Relaxed structures: Ti3Be on amorphous HfO2

The learned potential PET-MAD made the oxide and the electrode by melting and quenching. DFT then relaxed the atoms toward forces of 0.1 eV/Å.

A periodic stack of oxide and electrode (Be20Hf42O84Ti59), relaxed in r2SCAN:
205
Lattice="10.5 0 0 0 10.5 0 0 0 25.5202" pbc="T T T"
Hf 5.963 3.721 0.054
Hf 4.753 9.825 0.065
Hf 1.142 1.093 0.293
Hf 7.784 1.058 0.614
O 9.737 1.902 0.625
O 7.854 4.903 0.587
O 5.788 1.843 0.934
O 8.912 7.317 0.864
O 1.237 9.648 0.877
O 0.27 4.291 0.964
O 8.999 9.878 1.016
O 0.85 7.291 1.36
O 2.618 5.176 1.454
O 6.442 9.946 1.509
O 6.702 7.006 1.723
O 3.912 9.073 1.905
O 5.734 4.314 2.028
O 1.363 1.928 2.103
Hf 7.93 8.598 2.203
O 7.879 2.443 2.257
Hf 2.038 8.629 2.43
Hf 9.889 2.865 2.477
Hf 1.009 5.552 2.476
Hf 7.457 5.308 2.618
O 4.141 1.141 2.87
Hf 5.748 2.549 3.044
O 9.446 4.794 2.985
Hf 5.143 9.908 3.434
O 1.646 10.215 3.581
Hf 2.516 1.976 3.748
O 1.27 3.768 3.817
O 1.642 7.072 3.793
O 9.438 9.01 3.777
O 6.765 8.845 3.863
O 9.633 1.694 4.135
O 6.416 0.988 4.199
O 8.018 6.633 4.246
O 7.117 3.988 4.334
O 4.146 3.119 4.397
Hf 10.496 10.482 4.729
O 4.201 8.941 4.827
Hf 8.029 8.462 5.376
O 1.54 1.533 5.501
Hf 7.793 1.815 5.543
O 4.992 5.793 5.595
Hf 8.257 5.194 5.685
O 10.393 5.527 5.718
Hf 0.937 7.342 5.746
Hf 0.721 3.559 5.874
O 8.715 10.452 6.007
O 9.149 3.306 6.115
Hf 4.553 4.02 6.247
Hf 4.678 7.612 6.278
O 0.85 9.409 6.271
O 6.13 2.699 6.377
O 2.735 7.194 6.542
O 2.53 4.024 6.592
O 9.457 7.644 6.684
O 6.481 8.691 6.673
Ti 1.763 0.52 7.329
Ti 10.344 5.981 7.961
Ti 7.727 7.379 8.019
Ti 10.374 8.892 8.03
Ti 9.428 3.243 8.149
Ti 6.543 2.394 8.229
Ti 5.975 9.821 8.228
Ti 8.618 0.566 8.276
Ti 2.241 6.968 8.425
Ti 2.004 3.984 8.541
Ti 7.05 4.898 9.026
Ti 3.382 9.28 9.132
Be 4.548 4.103 9.17
Ti 3.855 1.585 9.37
Ti 5.39 7.211 9.515
Ti 0.817 1.459 9.678
Be 9.554 7.284 9.863
Be 9.369 5.102 10.001
Ti 7.841 9.095 10.077
Be 3.324 5.523 10.248
Be 6.737 0.869 10.326
Ti 8.504 2.657 10.436
Ti 0.91 9.058 10.352
Be 5.838 2.968 10.462
Be 0.409 3.78 10.552
Be 5.173 9.931 10.73
Be 9.438 0.273 10.804
Ti 1.039 6.274 11.033
Ti 7.633 6.47 11.279
Ti 2.896 3.202 11.415
Ti 2.845 0.246 11.513
Ti 3.853 7.748 11.494
Ti 5.279 5.132 11.652
Ti 9.557 8.341 12.123
Be 0.465 0.052 12.18
Be 9.466 4.812 12.173
Ti 5.145 1.64 12.419
Ti 6.709 8.791 12.414
Ti 7.312 3.43 12.55
Be 0.963 4.309 12.581
Ti 8.021 0.707 12.832
Ti 10.277 2.228 12.756
Ti 3.121 5.557 13.149
Ti 1.806 8.548 13.074
Ti 4.501 9.872 13.589
Ti 2.371 1.488 13.791
Ti 7.131 5.466 13.963
Ti 0.355 6.318 13.968
Ti 5.222 7.245 13.959
Ti 4.47 3.631 14.46
Ti 8.556 7.778 14.487
Ti 10.271 10.207 14.491
Ti 9.205 3.942 14.649
Ti 6.479 2.257 14.898
Ti 1.618 4.013 14.874
Be 2.601 9.71 15.111
Ti 7.045 10.003 15.114
Be 8.792 1.498 15.258
Ti 2.831 7.105 15.266
Be 0.322 1.986 15.404
Be 4.96 5.607 15.712
Be 4.491 8.901 15.849
Ti 4.194 1.079 15.987
Be 9.178 6.028 15.983
Ti 0.722 8.452 16.147
Be 1.639 0.59 16.217
Ti 6.619 7.407 16.399
Be 3.216 4.947 16.517
Ti 7.11 4.543 16.576
Ti 8.723 8.692 17.079
Ti 0.99 5.775 17.154
Ti 9.729 3.351 17.325
Ti 7.432 1.702 17.389
Ti 2.115 2.841 17.394
Ti 4.939 3.313 17.425
Ti 10.121 0.485 17.451
Ti 5.825 9.742 17.568
Ti 4.175 7.16 17.732
Ti 2.892 9.606 17.695
O 7.029 5.775 18.193
O 0.684 6.186 18.996
O 9.317 3.953 19.119
O 8.772 8.393 19.087
Hf 0.322 8.136 19.269
O 10.335 0.024 19.408
O 7.485 1.71 19.36
O 2.503 2.911 19.381
O 5.271 3.367 19.445
Hf 6.876 7.499 19.413
Hf 7.377 4.068 19.494
O 6.217 9.638 19.504
O 4.817 7.146 19.6
O 2.007 9.17 19.641
O 3.775 0.249 19.707
Hf 1.697 0.881 19.842
Hf 5.546 1.22 20.034
Hf 0.614 4.292 19.998
Hf 8.392 10.398 20.191
Hf 3.893 8.763 20.395
O 0.584 2.389 20.809
O 7.503 5.866 20.765
Hf 3.661 3.789 20.906
O 2.197 5.178 21.024
O 7.87 8.643 21.343
O 0.032 7.773 21.363
O 7.349 3.377 21.471
O 6.784 0.515 21.623
O 4.575 2.05 21.558
O 10.166 5.348 21.551
O 9.284 0.792 21.828
O 1.992 0.279 21.916
O 4.74 5.295 21.855
Hf 8.812 6.922 22.087
O 2.793 7.861 22.05
O 5.039 8.808 22.106
O 2.574 2.961 22.537
Hf 1.306 6.311 22.491
Hf 6.52 4.883 22.562
Hf 0.659 1.796 22.704
Hf 7.836 1.878 22.865
O 6.616 7.012 22.899
Hf 6.817 9.335 23.024
O 9.562 2.905 23.208
Hf 4.489 7.113 23.343
O 5.848 3.097 23.497
Hf 2.107 9.436 23.457
Hf 4.098 1.984 23.572
O 8.315 5.392 23.658
O 2.936 5.863 23.825
O 5.267 0.293 23.89
O 0.901 7.932 23.913
O 8.655 8.061 23.926
O 0.461 0.101 24.088
O 0.5 5.242 24.095
O 7.775 0.28 24.2
O 1.235 2.697 24.607
O 5.652 5.56 24.586
O 3.56 8.507 24.571
O 2.99 0.554 24.846
O 6.024 8.408 24.812
O 7.729 2.76 24.89
Hf 9.493 4.056 24.862
O 3.902 3.349 25.118
Hf 7.346 6.763 25.081
Hf 2.202 4.511 25.157
Hf 10.232 8.49 25.471

A periodic stack of oxide and electrode (Be20Hf42O84Ti59), relaxed in r2SCAN:
205
Lattice="10.5 0 0 0 10.5 0 0 0 25.1877" pbc="T T T"
Hf 3.06 1.786 0.024
O 1.528 5.871 -0.001
O 9.889 0.065 0.056
O 6.947 0.663 0.075
O 6.305 4.734 0.1
O 4.105 3.563 0.221
Hf 6.38 2.667 0.662
O 8.363 3.239 0.834
Hf 5.452 10.03 0.801
O 4.275 8.366 0.943
O 9.906 5.221 1.073
Hf 5.856 6.654 1.072
O 1.712 8.223 1.13
O 6.981 8.627 1.105
O 9.646 8.072 1.173
O 3.941 5.951 1.29
O 4.776 1.464 1.42
O 2.438 0.127 1.555
Hf 0.062 3.402 1.58
Hf 0.329 9.748 1.605
O 2.155 2.692 1.655
O 7.617 5.873 1.899
Hf 0.649 6.595 1.964
O 0.054 1.383 2.336
Hf 3.527 4.263 2.284
O 5.649 3.792 2.376
O 1.324 4.718 2.663
Hf 8.062 7.905 2.737
O 7.145 1.751 2.79
Hf 3.259 8.89 2.842
O 8.99 9.847 2.764
O 5.245 9.932 2.767
O 5.923 7.291 3.062
Hf 2.057 1.307 3.261
O 2.16 7.181 3.308
Hf 7.338 4.201 3.412
Hf 8.884 1.172 3.51
O 9.748 6.982 3.545
Hf 5.264 1.368 3.596
O 9.291 3.319 3.587
O 1.196 9.734 3.578
O 3.592 2.663 3.814
O 3.949 5.194 4.034
O 3.475 0.168 4.163
O 7.37 5.699 4.603
O 7.668 8.39 4.678
O 3.982 8.199 4.77
O 6.076 3.121 4.893
O 0.999 1.582 4.954
Hf 5.944 7.136 5.122
Hf 2.731 6.54 5.161
O 6.085 0.421 5.261
Hf 0.328 3.545 5.333
O 9.065 0.481 5.379
Hf 9.219 6.992 5.576
Hf 0.427 9.79 5.58
Hf 4.21 3.819 5.705
O 2.089 4.525 5.74
O 0.935 7.586 5.797
O 9.761 5.137 5.882
Hf 4.173 10.065 6.126
O 4.627 5.904 6.215
O 3.943 1.763 6.351
Hf 7.456 9.692 6.469
O 9.405 8.813 6.597
Ti 6.326 1.963 6.667
O 7.479 6.939 6.73
O 5.613 8.689 6.657
O 2.149 9.864 6.651
Be 9.31 1.243 6.873
Ti 1.725 1.414 6.975
Be 9.694 4.852 7.432
Be 0.036 2.914 7.7
Ti 1.598 7.675 7.74
Ti 1.812 4.637 7.806
Be 8.453 2.99 7.953
Ti 4.002 6.333 8.041
Ti 4.062 1.905 8.393
Ti 7.681 6.317 8.503
Ti 9.543 9.09 8.608
Ti 5.105 9.06 8.724
Ti 7.589 0.767 8.787
Ti 2.531 10.122 8.826
Ti 6.296 3.546 8.985
Be 1.754 2.568 9.141
Be 10.251 6.537 9.085
Ti 10.425 1.068 9.298
Be 7.348 8.836 9.412
Ti 3.857 4.48 9.732
Ti 9.823 4.165 9.768
Be 1.822 6.045 9.824
Be 3.261 7.697 9.962
Ti 5.639 0.965 10.457
Ti 5.638 6.812 10.473
Ti 0.911 8.49 10.502
Be 2.96 1.631 10.765
Ti 8.433 7.348 10.94
Ti 7.438 4.854 11.028
Ti 7.914 2.398 11.113
Ti 8.753 10.296 11.054
Ti 1.854 3.862 11.246
Ti 3.809 9.715 11.216
Be 6.4 9.116 11.269
Be 10.405 2.321 11.401
Ti 4.846 3.334 11.743
Ti 1.167 0.309 12.031
Ti 0.38 6.111 11.953
Ti 3.255 6.116 12.146
Ti 9.751 8.806 12.827
Ti 9.426 4.027 12.9
Ti 6.444 0.318 13.066
Ti 3.892 1.02 13.132
Ti 6.196 5.709 13.108
Be 8.679 6.39 13.124
Ti 4.795 8.136 13.098
Ti 1.887 8.379 13.053
Ti 9.232 1.228 13.351
Ti 1.651 2.567 13.499
Ti 6.801 3.047 13.769
Ti 7.212 8.284 13.95
Ti 4.146 4.088 14.23
Be 10.377 6.961 14.395
Ti 1.117 4.856 14.608
Ti 2.07 0.129 14.767
Be 8.734 3.252 15.242
Ti 2.403 7.215 15.335
Ti 4.618 9.502 15.388
Ti 7.868 0.604 15.533
Ti 8.293 5.747 15.46
Ti 5.316 6.69 15.486
Ti 10.088 9.162 15.517
Ti 10.486 1.673 15.621
Ti 4.867 1.784 15.623
Be 2.293 2.864 15.957
Be 3.437 4.956 16.208
Ti 6.161 4.074 16.564
Be 10.127 4.126 16.701
Ti 7.589 8.08 16.908
Be 3.014 0.97 17.025
Be 1.631 4.858 17.102
Ti 0.167 6.847 17.084
Ti 1.809 9.341 17.065
Ti 6.186 0.054 17.537
Ti 8.475 2.454 17.51
Ti 3.714 3.362 17.95
Ti 3.222 6.526 17.893
Ti 8.981 10.203 17.918
Hf 0.885 2.099 18.287
O 7.252 3.746 18.3
O 2.176 0.383 18.388
Hf 8.354 5.569 18.719
O 7.33 7.309 18.659
O 10.08 6.765 18.916
O 9.567 1.554 19.064
O 5.364 9.821 19.182
O 1.981 3.493 19.344
O 4.284 2.406 19.702
Hf 3.777 0.36 19.76
Hf 0.983 5.51 19.776
O 3.021 6.236 19.8
Hf 7.012 8.857 19.935
O 9.081 9.512 19.87
Hf 6.016 3.611 19.966
O 9.627 4.657 20.201
O 7.137 5.176 20.424
O 2.999 9.228 20.827
Hf 8.832 0.921 20.938
O 7.407 2.565 21.029
O 2.345 1.258 21.182
Hf 2.928 3.147 21.24
O 1.008 7.157 21.241
O 7.109 10.428 21.248
O 5.22 7.569 21.413
O 8.076 7.654 21.431
Hf 3.192 7.315 21.512
Hf 9.986 8.439 21.503
O 4.741 4.103 21.606
O 1.433 4.47 21.608
O 4.705 0.585 21.764
Hf 8.544 4.193 21.775
O 10.495 10.44 21.857
O 9.748 2.514 22.122
Hf 3.021 10.36 22.629
Hf 6.631 7.184 22.791
O 7.057 5.108 22.985
Hf 6.319 0.651 23.058
O 8.401 0.61 23.213
O 3.057 5.805 23.162
O 2.847 8.447 23.316
O 2.869 3.108 23.354
O 9.69 4.94 23.397
O 9.679 8.428 23.42
Hf 10.327 1.206 23.576
Hf 1.254 4.586 23.611
O 6.546 9.132 23.649
Hf 4.909 4.456 23.655
O 5.983 2.607 23.787
O 1.772 0.702 23.969
O 5.086 6.645 24.204
O 4.33 0.319 24.298
O 7.744 7.044 24.609
Hf 8.402 9.154 24.712
O 0.524 2.942 24.773
Hf 3.057 7.158 24.873
Hf 8.324 5.173 24.999

A periodic stack of oxide and electrode (Be20Hf42O84Ti59), relaxed in r2SCAN:
205
Lattice="10.5 0 0 0 10.5 0 0 0 25.0163" pbc="T T T"
O 5.487 3.905 0.102
O 9.292 7.622 0.136
Hf 1.096 0.236 0.174
O 7.222 9.166 0.232
O 9.473 0.727 0.4
Hf 4.418 5.681 0.511
O 7.886 5.508 0.633
Hf 7.866 3.565 0.679
O 2.925 7.165 0.694
Hf 0.728 7.213 0.843
O 5.39 1.402 1.13
Hf 3.761 2.82 1.139
Hf 7.538 7.469 1.274
O 9.801 3.239 1.511
O 5.53 7.178 1.491
O 2.407 9.715 1.657
O 1.815 3.402 1.774
Hf 4.04 8.651 1.948
O 0.773 0.772 2.198
O 4.184 4.698 2.244
Hf 9.339 1.234 2.365
O 7.46 2.745 2.473
O 0.193 5.794 2.452
O 0.241 8.282 2.462
O 7.638 0.235 2.869
Hf 5.903 1.422 3.12
O 3.97 2.25 3.09
O 8.178 8.094 3.099
O 4.989 9.997 3.058
Hf 0.559 3.966 3.219
Hf 1.352 9.696 3.489
O 7.427 5.619 3.611
O 3.174 8.223 3.761
O 9.608 2.596 3.945
Hf 9.744 6.946 3.921
Hf 4.006 4.064 4.155
O 9.872 10.46 4.173
Hf 7.955 3.803 4.383
O 5.95 3.173 4.455
O 2.067 4.817 4.491
Hf 7.822 9.63 4.59
O 9.804 5.004 4.752
O 2.543 0.052 4.932
O 0.722 7.973 4.909
O 6.199 0.491 4.99
O 4.542 5.837 5.103
Hf 4.407 9.7 5.073
Hf 6.477 6.461 5.228
O 6.207 8.457 5.232
O 1.187 2.358 5.345
Hf 2.455 6.84 5.531
O 8.572 7.332 5.707
Hf 9.867 1.411 5.807
O 7.893 2.26 5.917
O 3.914 3.041 5.931
O 7.421 4.842 6.092
Ti 1.143 4.152 6.431
O 3.649 8.33 6.409
Hf 5.813 2.15 6.499
O 8.752 9.894 6.462
O 4.433 0.574 6.685
Hf 2.533 1.597 6.718
O 9.923 3.329 6.902
Ti 9.312 5.49 6.861
Ti 10.27 8.169 6.886
Ti 3.892 4.66 7.36
Be 6.663 4.926 7.491
Ti 7.62 8.234 7.519
Ti 2.171 8.886 7.822
Ti 8.309 2.767 7.942
Ti 4.583 7.396 7.989
Be 0.183 2.524 8.19
Ti 1.572 6.168 8.185
Ti 9.212 0.141 8.416
Ti 4.379 10.469 8.548
Be 9.409 6.783 8.991
Ti 2.338 3.473 9.116
Be 8.252 4.838 9.101
Ti 5.453 3.532 9.199
Be 10.34 4.645 9.218
Be 5.999 8.883 9.34
Be 0.213 8.751 9.437
Ti 1.593 0.651 9.519
Ti 6.562 6.386 9.613
Ti 6.9 1.216 9.659
Ti 3.318 8.471 10.135
Be 4.02 1.585 10.171
Ti 8.176 8.605 10.305
Ti 9.552 2.379 10.489
Ti 3.744 5.622 10.457
Be 7.383 3.74 10.641
Be 9.959 10.347 10.733
Ti 0.964 6.803 10.795
Be 5.358 10.259 10.844
Ti 8.994 5.61 11.377
Be 1.3 9.292 11.386
Ti 1.06 4.325 11.508
Ti 5.658 2.355 11.809
Ti 5.639 7.883 11.762
Ti 2.735 2.712 11.969
Ti 3.202 0.13 12.204
Ti 8.012 0.433 12.158
Ti 9.682 8.433 12.395
Ti 5.872 4.985 12.483
Ti 2.946 7.571 12.542
Ti 0.256 0.818 12.798
Ti 8.306 3.303 12.941
Be 5.636 10.481 12.851
Be 7.083 9.074 13.424
Ti 0.255 6.276 13.495
Ti 3.061 4.934 13.563
Ti 7.731 6.709 13.57
Ti 0.656 3.391 14.03
Ti 4.418 2.149 14.124
Ti 1.468 8.966 14.217
Ti 5.139 7.024 14.365
Ti 9.291 9.551 14.662
Ti 6.842 0.678 14.895
Ti 2.133 1.004 14.925
Ti 4.325 9.682 14.871
Ti 6.474 3.616 15.121
Ti 9.193 2.048 15.197
Ti 9.042 4.675 15.273
Be 9.367 7.136 15.436
Be 6.768 8.538 15.43
Be 2.977 7.378 15.511
Be 2.688 3.35 15.582
Ti 1.282 5.635 15.821
Ti 6.91 6.115 16.294
Ti 4.189 5.102 16.406
Be 0.457 8.108 16.403
Ti 4.523 1.366 16.707
Ti 0.246 0.22 16.763
Ti 2.665 9.488 16.994
Be 6.25 10.012 16.989
Ti 0.414 3.385 17.068
Ti 8.507 8.759 17.108
Ti 5.058 7.912 17.195
Ti 8.085 1.01 17.443
Ti 7.873 3.813 17.653
Ti 9.61 6.037 17.795
O 3.893 5.106 18.34
O 1.243 0.106 18.461
O 4.226 2.266 18.484
Hf 2.127 6.058 18.542
O 2.658 8.073 18.622
O 8.602 7.814 18.838
O 1.142 3.068 18.859
Hf 0.565 8.757 19.009
Hf 5.676 5.621 19.052
Hf 2.473 1.529 19.164
O 6.578 3.699 19.238
O 9.196 4.333 19.249
O 5.171 7.646 19.249
O 7.846 1.142 19.383
O 0.29 6.707 19.535
Hf 5.76 1.579 19.634
Hf 7.815 9.664 19.784
Hf 4.005 9.16 20.074
O 5.899 10.113 20.153
O 2.029 5.053 20.465
O 7.228 5.962 20.543
O 3.792 0.86 20.703
Hf 9.064 6.958 20.673
O 9.843 9.086 20.656
O 1.964 9.193 20.666
Hf 0.482 3.676 20.773
Hf 7.865 3.897 20.877
O 1.566 1.963 21.065
O 4.666 5.641 21.097
O 6.455 2.444 21.4
O 7.529 8.297 21.501
O 9.301 2.524 21.569
O 9.473 5.145 21.699
Hf 5.964 6.89 22.045
O 4.606 8.479 22.035
Hf 2.933 5.275 22.237
Hf 0.825 8.856 22.26
O 3.864 3.397 22.466
Hf 2.86 1.545 22.584
O 2.101 7.168 22.608
O 9.784 7.428 22.63
O 1.315 4.059 22.715
O 7.097 4.606 22.773
O 7.502 0.092 23.082
Hf 5.722 3.123 23.126
O 2.424 10.103 23.077
O 10 10.12 23.149
O 4.842 1.218 23.334
Hf 9.097 1.532 23.343
Hf 8.35 8.825 23.473
O 4.522 6.442 23.596
Hf 8.982 5.711 23.702
O 7.283 7.022 23.652
Hf 3.396 8.309 23.739
O 0.638 1.793 23.795
O 9.275 3.628 24.123
O 7.246 2.135 24.348
Hf 6.034 0.273 24.604
O 1.205 8.721 24.555
O 0.296 5.583 24.729
Hf 0.942 3.648 24.781
O 2.917 4.476 24.805
O 2.672 1.657 24.927
O 4.56 9.368 25.005

A periodic stack of oxide and electrode (Be20Hf42O84Ti59), relaxed in r2SCAN:
205
Lattice="10.5 0 0 0 10.5 0 0 0 24.9846" pbc="T T T"
Hf 3.128 9.234 0.047
Hf 8.399 9.372 0.134
Hf 8.239 4.547 0.187
Hf 5.599 6.731 0.301
O 9.809 8.004 0.703
O 1.808 0.238 0.81
O 6.749 8.492 0.838
O 4.322 0.303 0.877
O 4.992 3.147 1.108
O 1.743 5.474 1.217
O 6.915 0.692 1.295
O 1.772 8.063 1.292
O 7.145 5.834 1.366
O 9.767 5.064 1.543
O 4.224 5.658 1.534
O 4.302 8.207 1.594
O 10.462 2.25 1.728
O 2.571 3.03 1.734
O 7.912 3.396 1.922
O 9.203 10.109 1.986
Hf 5.741 9.731 2.231
Hf 8.473 1.545 2.517
Hf 0.732 3.987 2.475
Hf 2.912 6.895 2.541
Hf 2.634 0.915 2.585
Hf 4.391 3.973 2.748
Hf 10.443 8.575 2.657
Hf 8.123 5.266 3.138
O 9.102 7.086 3.328
O 1.375 9.996 3.28
O 4.138 10.355 3.44
O 5.955 4.87 3.621
O 2.495 4.783 3.716
O 1.253 7.157 3.735
O 6.982 1.414 3.894
O 9.723 4.062 3.963
O 6.479 9.173 3.953
O 1.723 1.945 4.107
O 4.339 2.644 4.206
O 9.588 1.233 4.325
O 3.853 7.138 4.369
O 9.818 9.207 4.609
O 7.651 5.979 5.075
Hf 0.85 0.077 5.222
Hf 4.657 9.197 5.241
Hf 8.018 0.061 5.354
Hf 5.55 5.817 5.435
Hf 1.996 6.219 5.425
Hf 9.009 7.438 5.415
Hf 5.89 2.223 5.568
Hf 2.695 3.088 5.581
Hf 9.866 2.837 5.701
O 2.737 9.83 5.764
O 5.924 0.189 6.073
O 7.929 2.119 6.093
O 0.961 4.323 6.053
O 3.572 5.037 6.131
O 5.624 7.641 6.153
O 0.265 6.873 6.302
O 6.107 4.109 6.36
O 7.977 8.783 6.356
O 1.084 1.801 6.495
O 4.081 2.034 6.574
Ti 10.012 5.299 7.434
Ti 2.803 9.437 7.7
Ti 8.262 1.624 7.973
Ti 5.029 7.817 7.972
Ti 1.13 3.187 8.082
Ti 8.595 9.298 8.095
Ti 5.983 0.007 8.151
Ti 0.32 0.452 8.222
Ti 6.508 4.493 8.224
Ti 3.248 5.315 8.201
Ti 0.527 7.761 8.258
Ti 4.178 2.236 8.451
Ti 9.083 3.674 9.349
Ti 8.445 6.374 9.551
Be 6.837 8.605 9.563
Be 4.695 4.188 9.833
Ti 0.739 5.244 9.796
Be 4.458 9.281 9.775
Be 2.628 3.436 9.91
Ti 5.427 6.511 10.035
Ti 2.729 7.579 10.043
Ti 6.563 2.524 10.053
Ti 2.886 0.712 10.22
Ti 8.316 0.516 10.387
Ti 0.39 1.893 10.455
Be 5.267 0.658 10.621
Ti 0.822 9.705 10.713
Be 0.396 7.34 10.83
Be 3.171 5.159 10.942
Ti 8.845 8.592 11.054
Ti 6.485 4.55 11.681
Ti 5.903 9.173 11.675
Ti 4.136 2.819 11.792
Ti 8.925 3.049 11.996
Ti 1.39 3.757 12.061
Ti 9.69 5.676 12.18
Be 1.823 6.383 12.339
Ti 4.472 6.582 12.433
Ti 7.259 6.881 12.358
Ti 3.032 9.224 12.432
Be 1.993 1.193 12.547
Ti 7.109 1.228 12.675
Ti 9.95 0.481 12.879
Ti 0.17 8.288 13.144
Ti 4.641 0.656 13.254
Be 7.997 9.345 13.259
Ti 3.14 4.604 13.878
Ti 5.715 8.502 14.145
Ti 0.255 2.793 14.254
Ti 5.646 2.976 14.274
Ti 8.253 4.356 14.283
Ti 5.793 5.917 14.559
Ti 8.437 7.211 14.64
Ti 0.503 5.55 14.666
Ti 1.551 10.178 14.778
Ti 2.904 2.072 14.923
Ti 3.099 7.351 14.855
Be 8.59 1.91 15.097
Ti 6.72 0.258 15.219
Be 3.885 9.993 15.174
Ti 9.314 9.926 15.5
Ti 0.381 7.859 15.838
Be 1.567 3.828 16.13
Ti 4.308 4.384 16.257
Be 6.959 2.634 16.362
Be 6.943 4.777 16.442
Be 4.953 8.832 16.377
Ti 0.523 1.509 16.577
Ti 9.529 3.725 16.697
Ti 4.877 1.183 16.862
Be 2.849 8.998 16.882
Ti 5.165 6.562 17.143
Ti 7.248 8.506 17.088
Ti 1.952 5.977 17.158
Ti 8.845 6.334 17.158
Be 2.921 2.982 17.526
Ti 8.31 0.883 17.648
Be 5.842 3.598 17.928
O 0.251 7.313 17.889
Hf 0.37 9.47 18.136
O 2.54 9.445 18.445
O 0.814 1.034 18.514
Be 1.139 3.914 18.711
O 4.768 0.379 18.812
Hf 4.592 8.799 18.844
O 2.443 3.065 19.086
O 8.783 5.681 19.061
O 6.803 8.834 19.118
Hf 2.834 1.015 19.173
O 10.169 3.426 19.161
O 1.752 5.428 19.242
Hf 3.875 4.779 19.306
O 4.943 6.679 19.288
O 9.306 10.187 19.266
O 8.009 1.834 19.497
O 6.083 3.802 19.464
Hf 7.016 6.837 19.589
Hf 0.12 6.58 19.842
Hf 8.176 3.877 19.899
Hf 5.862 1.746 19.978
Hf 10.273 1.613 20.304
O 8.819 7.636 20.587
O 0.935 8.196 20.632
O 1.64 0.451 20.812
O 3.948 1.735 20.841
Hf 8.085 9.536 20.779
O 6.35 0.043 21.021
O 3.812 8.946 21.062
O 7.253 5.342 21.243
O 4.298 4.721 21.313
O 1.172 2.827 21.524
O 9.151 3.108 21.571
O 10.117 5.643 21.564
O 9.118 0.539 21.701
O 6.63 7.995 21.686
O 6.569 2.682 21.755
Hf 1.966 9.245 21.934
Hf 5.309 9.381 22.417
Hf 2.655 1.727 22.471
Hf 8.385 6.73 22.489
Hf 5.713 4.414 22.552
Hf 0.276 4.145 22.764
Hf 8.119 1.858 22.946
O 1.136 0.411 23.201
O 3.552 10.376 23.197
O 8.652 8.548 23.264
O 6.503 0.362 23.57
O 4.201 2.707 23.588
O 1.723 5.297 23.678
O 1.777 8.175 23.717
O 6.99 5.86 23.79
O 9.585 5.782 23.983
O 4.739 8.209 24.028
O 1.696 2.823 24.076
O 9.579 3.102 24.065
O 4.586 5.296 24.093
O 6.977 3.116 24.24
O 9.07 0.687 24.469
Hf 0.426 1.385 24.841
Hf 5.555 1.645 24.901
Hf 3.1 4.189 24.881
Hf 0.752 6.748 24.873
